Relaxed point defects in Li2O39Mg30Zn8 (P-4m2)

Each is one defect in a periodic cell, named by the atoms that it adds and removes. Nearby atoms may have rearranged, and its site needn't be the most stable one. Unless it was free, the lattice is the bulk crystal's, which may come from another functional.

One O vacancy (Li10Mg150O194Zn40, net moment 2 μB), relaxed in r2SCAN:
394
Lattice="8.4044 -4.2022 0 4.2022 8.4044 0 0 0 42.433" pbc="T T T"
O 6.218 -2.126 -0.004
Li 2.102 -0.322 0.018
Li 6.303 0 0.009
Li 10.504 0.322 0.018
O 6.388 2.126 -0.004
O 10.48 2.186 0.004
Li 6.292 4.221 0.01
Li 10.517 4.184 0.01
O 6.328 6.218 0.004
Mg 6.275 -2.104 1.993
O 8.435 -2.099 2
O 4.172 2.099 2
Mg 6.331 2.104 1.993
Mg 10.504 2.135 2
Mg 6.305 6.269 2
O 2.099 0.018 2.083
O 6.303 0 2.133
Mg 2.101 2.101 2.146
O 8.416 2.111 2.11
O 2.103 4.184 2.083
O 4.202 6.303 2.088
O 8.393 6.294 2.11
Mg 8.399 -4.199 2.222
Mg 4.203 -0.003 2.221
Mg 8.403 0.003 2.221
Mg 4.208 4.199 2.222
O 6.312 4.188 2.156
O 10.497 4.216 2.156
Mg 8.404 4.202 2.297
Zn 4.2 -2.097 4.242
O 6.311 -2.096 4.249
Mg 2.099 -0.014 4.244
Mg 6.303 0 4.232
Mg 10.507 0.014 4.244
O 2.101 2.101 4.236
O 6.296 2.096 4.249
Zn 8.406 2.097 4.242
O 10.513 2.098 4.25
Mg 6.298 4.199 4.248
Mg 10.511 4.205 4.248
Zn 4.202 6.303 4.228
O 6.296 6.306 4.25
Zn 8.387 -2.099 4.256
O 0.008 0.016 4.258
O 4.194 0.012 4.256
O 8.413 -0.012 4.256
Zn 4.22 2.099 4.256
O 4.195 4.186 4.258
O 8.404 4.202 4.298
O 2.101 0.002 6.333
O 6.303 0 6.332
O 2.101 4.2 6.333
O 6.298 4.201 6.338
O 10.51 4.204 6.338
O 4.202 -2.097 6.41
Mg 6.302 -2.099 6.369
O 8.407 -2.1 6.413
Mg 0.002 -0.001 6.381
Mg 4.202 0 6.38
Mg 8.405 0 6.38
Mg 2.101 2.101 6.37
O 4.2 2.1 6.413
Mg 6.305 2.099 6.369
O 8.405 2.097 6.41
Mg 10.508 2.102 6.367
Mg 4.2 4.203 6.381
Mg 8.404 4.202 6.383
O 4.202 6.303 6.409
Mg 6.301 6.302 6.367
Mg 4.202 -2.1 8.496
O 6.303 -2.1 8.496
Mg 8.405 -2.101 8.498
O 0.001 0 8.498
Zn 2.101 0 8.497
O 4.202 0 8.498
Zn 6.303 0 8.496
O 8.405 0 8.498
O 2.101 2.101 8.497
Mg 4.202 2.101 8.498
O 6.303 2.1 8.496
Mg 8.405 2.1 8.496
O 10.506 2.101 8.496
Zn 2.101 4.202 8.497
O 4.201 4.202 8.498
Zn 6.302 4.202 8.496
O 8.404 4.202 8.497
Zn 10.507 4.202 8.496
Mg 4.202 6.303 8.496
O 6.303 6.304 8.496
O 4.202 -2.101 10.582
Mg 6.303 -2.101 10.62
O 8.404 -2.101 10.582
Mg 0 0 10.621
Mg 4.202 0 10.621
Mg 8.404 0 10.621
Mg 2.101 2.101 10.62
O 4.202 2.101 10.582
Mg 6.303 2.101 10.62
O 8.405 2.101 10.582
Mg 10.506 2.101 10.619
Mg 4.202 4.202 10.621
Mg 8.404 4.202 10.62
O 4.202 6.303 10.582
Mg 6.303 6.303 10.619
O 2.101 0 10.658
O 6.303 0 10.658
O 2.101 4.202 10.658
O 6.303 4.202 10.657
O 10.506 4.202 10.657
Zn 4.202 -2.101 12.744
O 6.303 -2.101 12.743
Zn 8.404 -2.101 12.744
O 0 0 12.743
Mg 2.101 0 12.743
O 4.202 0 12.743
Mg 6.303 0 12.743
O 8.404 0 12.743
O 2.101 2.101 12.743
Zn 4.202 2.101 12.744
O 6.303 2.101 12.743
Zn 8.404 2.101 12.744
O 10.505 2.101 12.743
Mg 2.101 4.202 12.743
O 4.202 4.202 12.743
Mg 6.303 4.202 12.743
O 8.404 4.202 12.743
Mg 10.505 4.202 12.743
Zn 4.202 6.303 12.744
O 6.303 6.303 12.743
O 2.101 0 14.828
O 6.303 0 14.828
O 2.101 4.202 14.828
O 6.303 4.202 14.828
O 10.505 4.202 14.828
O 4.202 -2.101 14.905
Mg 6.303 -2.101 14.866
O 8.404 -2.101 14.905
Mg 0 0 14.866
Mg 4.202 0 14.866
Mg 8.404 0 14.866
Mg 2.101 2.101 14.866
O 4.202 2.101 14.905
Mg 6.303 2.101 14.866
O 8.404 2.101 14.905
Mg 10.506 2.101 14.866
Mg 4.202 4.202 14.866
Mg 8.404 4.202 14.866
O 4.202 6.303 14.905
Mg 6.303 6.303 14.866
Mg 4.202 -2.101 16.994
O 6.303 -2.101 16.988
Mg 8.404 -2.101 16.994
O 0 0 16.988
Zn 2.101 0 16.985
O 4.202 0 16.988
Zn 6.303 0 16.985
O 8.404 0 16.988
O 2.101 2.101 16.988
Mg 4.202 2.101 16.994
O 6.303 2.101 16.988
Mg 8.404 2.101 16.994
O 10.506 2.101 16.988
Zn 2.101 4.202 16.985
O 4.202 4.202 16.988
Zn 6.303 4.202 16.985
O 8.404 4.202 16.988
Zn 10.505 4.202 16.985
Mg 4.202 6.303 16.994
O 6.303 6.303 16.988
O 4.202 -2.101 19.095
Mg 6.303 -2.101 19.102
O 8.404 -2.101 19.095
Mg 0 0 19.102
O 2.101 0 19.134
Mg 4.202 0 19.102
O 6.303 0 19.134
Mg 8.404 0 19.102
Mg 2.101 2.101 19.102
O 4.202 2.101 19.095
Mg 6.303 2.101 19.102
O 8.404 2.101 19.095
Mg 10.506 2.101 19.102
O 2.101 4.202 19.134
Mg 4.202 4.202 19.102
O 6.303 4.202 19.134
Mg 8.404 4.202 19.102
O 10.506 4.202 19.134
O 4.202 6.303 19.095
Mg 6.303 6.303 19.102
Mg 4.202 -2.101 21.207
O 6.303 -2.101 21.217
Mg 8.404 -2.101 21.207
O 0 0 21.217
Mg 2.101 0 21.226
O 4.202 0 21.217
Mg 6.303 0 21.226
O 8.404 0 21.217
O 2.101 2.101 21.217
Mg 4.202 2.101 21.207
O 6.303 2.101 21.217
Mg 8.404 2.101 21.207
O 10.506 2.101 21.217
Mg 2.101 4.202 21.226
O 4.202 4.202 21.217
Mg 6.303 4.202 21.226
O 8.404 4.202 21.217
Mg 10.506 4.202 21.226
Mg 4.202 6.303 21.207
O 6.303 6.303 21.217
O 4.202 -2.101 23.299
Mg 6.303 -2.101 23.331
O 8.404 -2.101 23.299
Mg 0 0 23.331
O 2.101 0 23.338
Mg 4.202 0 23.331
O 6.303 0 23.338
Mg 8.404 0 23.331
Mg 2.101 2.101 23.331
O 4.202 2.101 23.299
Mg 6.303 2.101 23.331
O 8.404 2.101 23.299
Mg 10.506 2.101 23.331
O 2.101 4.202 23.338
Mg 4.202 4.202 23.331
O 6.303 4.202 23.338
Mg 8.404 4.202 23.331
O 10.506 4.202 23.338
O 4.202 6.303 23.299
Mg 6.303 6.303 23.331
Zn 4.202 -2.101 25.448
O 6.303 -2.101 25.445
Zn 8.404 -2.101 25.448
O 0 0 25.445
Mg 2.101 0 25.439
O 4.202 0 25.445
Mg 6.303 0 25.439
O 8.404 0 25.445
O 2.101 2.101 25.445
Zn 4.202 2.101 25.448
O 6.303 2.101 25.445
Zn 8.404 2.101 25.448
O 10.505 2.101 25.445
Mg 2.101 4.202 25.439
O 4.202 4.202 25.445
Mg 6.303 4.202 25.439
O 8.404 4.202 25.445
Mg 10.505 4.202 25.439
Zn 4.202 6.303 25.448
O 6.303 6.303 25.445
O 2.101 0 27.528
O 6.303 0 27.528
O 2.101 4.202 27.528
O 6.303 4.202 27.528
O 10.505 4.202 27.528
O 4.202 -2.101 27.605
Mg 6.303 -2.101 27.567
O 8.404 -2.101 27.605
Mg 0 0 27.567
Mg 4.202 0 27.567
Mg 8.404 0 27.567
Mg 2.101 2.101 27.567
O 4.202 2.101 27.605
Mg 6.303 2.101 27.567
O 8.404 2.101 27.605
Mg 10.505 2.101 27.567
Mg 4.202 4.202 27.567
Mg 8.404 4.202 27.567
O 4.202 6.303 27.605
Mg 6.303 6.303 27.567
Mg 4.202 -2.101 29.69
O 6.303 -2.101 29.69
Mg 8.404 -2.101 29.69
O 0 0 29.69
Zn 2.101 0 29.689
O 4.202 0 29.69
Zn 6.303 0 29.689
O 8.404 0 29.69
O 2.101 2.101 29.69
Mg 4.202 2.101 29.69
O 6.303 2.101 29.69
Mg 8.404 2.101 29.69
O 10.505 2.101 29.69
Zn 2.101 4.202 29.689
O 4.202 4.202 29.69
Zn 6.303 4.202 29.689
O 8.404 4.202 29.69
Zn 10.505 4.202 29.689
Mg 4.202 6.303 29.69
O 6.303 6.303 29.69
O 4.202 -2.101 31.776
Mg 6.303 -2.101 31.814
O 8.404 -2.101 31.775
Mg 0 0 31.812
Mg 4.202 0 31.813
Mg 8.404 0 31.813
Mg 2.101 2.101 31.813
O 4.202 2.101 31.775
Mg 6.303 2.101 31.814
O 8.404 2.101 31.776
Mg 10.506 2.101 31.813
Mg 4.202 4.202 31.812
Mg 8.404 4.202 31.813
O 4.202 6.303 31.775
Mg 6.303 6.303 31.813
O 2.101 0 31.851
O 6.303 0 31.851
O 2.101 4.202 31.851
O 6.303 4.202 31.851
O 10.505 4.202 31.851
Zn 4.202 -2.1 33.937
O 6.304 -2.101 33.937
Zn 8.404 -2.101 33.936
O 0 0 33.935
Mg 2.101 0 33.935
O 4.202 0.001 33.935
Mg 6.303 0 33.937
O 8.404 -0.001 33.935
O 2.101 2.101 33.936
Zn 4.202 2.101 33.936
O 6.303 2.101 33.937
Zn 8.405 2.1 33.937
O 10.506 2.101 33.937
Mg 2.101 4.202 33.935
O 4.202 4.202 33.935
Mg 6.302 4.202 33.937
O 8.404 4.202 33.936
Mg 10.506 4.203 33.937
Zn 4.202 6.303 33.937
O 6.303 6.303 33.937
O 2.1 0.003 36.02
O 6.303 0 36.024
O 2.102 4.2 36.02
O 6.299 4.202 36.023
Mg 8.404 4.202 36.05
O 10.51 4.203 36.023
O 4.201 -2.096 36.095
Mg 6.302 -2.099 36.066
O 8.407 -2.101 36.1
Mg 0 0 36.053
Mg 4.203 0.002 36.052
Mg 8.404 -0.002 36.052
Mg 2.101 2.101 36.063
O 4.2 2.101 36.1
Mg 6.304 2.099 36.066
O 8.406 2.096 36.095
Mg 10.508 2.103 36.064
Mg 4.202 4.202 36.053
O 4.202 6.303 36.101
Mg 6.301 6.302 36.064
O 8.404 4.202 38.135
Mg 4.199 -2.096 38.185
O 6.306 -2.093 38.183
Mg 8.39 -2.099 38.189
O 0.012 0.009 38.177
Zn 2.099 -0.017 38.177
O 4.186 0.008 38.175
Zn 6.303 0 38.205
O 8.42 -0.008 38.175
Zn 10.507 0.017 38.177
O 2.101 2.101 38.197
Mg 4.216 2.099 38.189
O 6.3 2.093 38.183
Mg 8.407 2.096 38.185
O 10.511 2.093 38.184
O 4.19 4.194 38.177
Zn 6.299 4.2 38.191
Zn 10.51 4.204 38.191
Mg 4.202 6.303 38.201
O 6.298 6.311 38.184
Mg 8.404 4.202 40.136
Mg 4.199 -0.005 40.211
Mg 8.407 0.005 40.211
Mg 4.205 4.203 40.213
Mg 12.604 4.201 40.213
O 8.422 -2.099 40.35
O 6.303 0 40.345
Mg 2.101 2.101 40.287
O 4.184 2.099 40.35
O 8.418 2.11 40.277
O 6.313 4.191 40.323
O 10.496 4.214 40.323
O 4.202 6.303 40.3
O 8.391 6.295 40.277
Mg 6.269 -2.103 40.433
O 2.099 0.03 40.433
Mg 6.338 2.103 40.433
Mg 10.503 2.129 40.44
O 2.103 4.172 40.433
Mg 6.306 6.275 40.44
Li 4.221 -2.09 42.423
Li 8.083 -2.102 42.415
Li 4.524 2.102 42.415
Li 8.386 2.09 42.423
Li 4.202 6.303 42.424
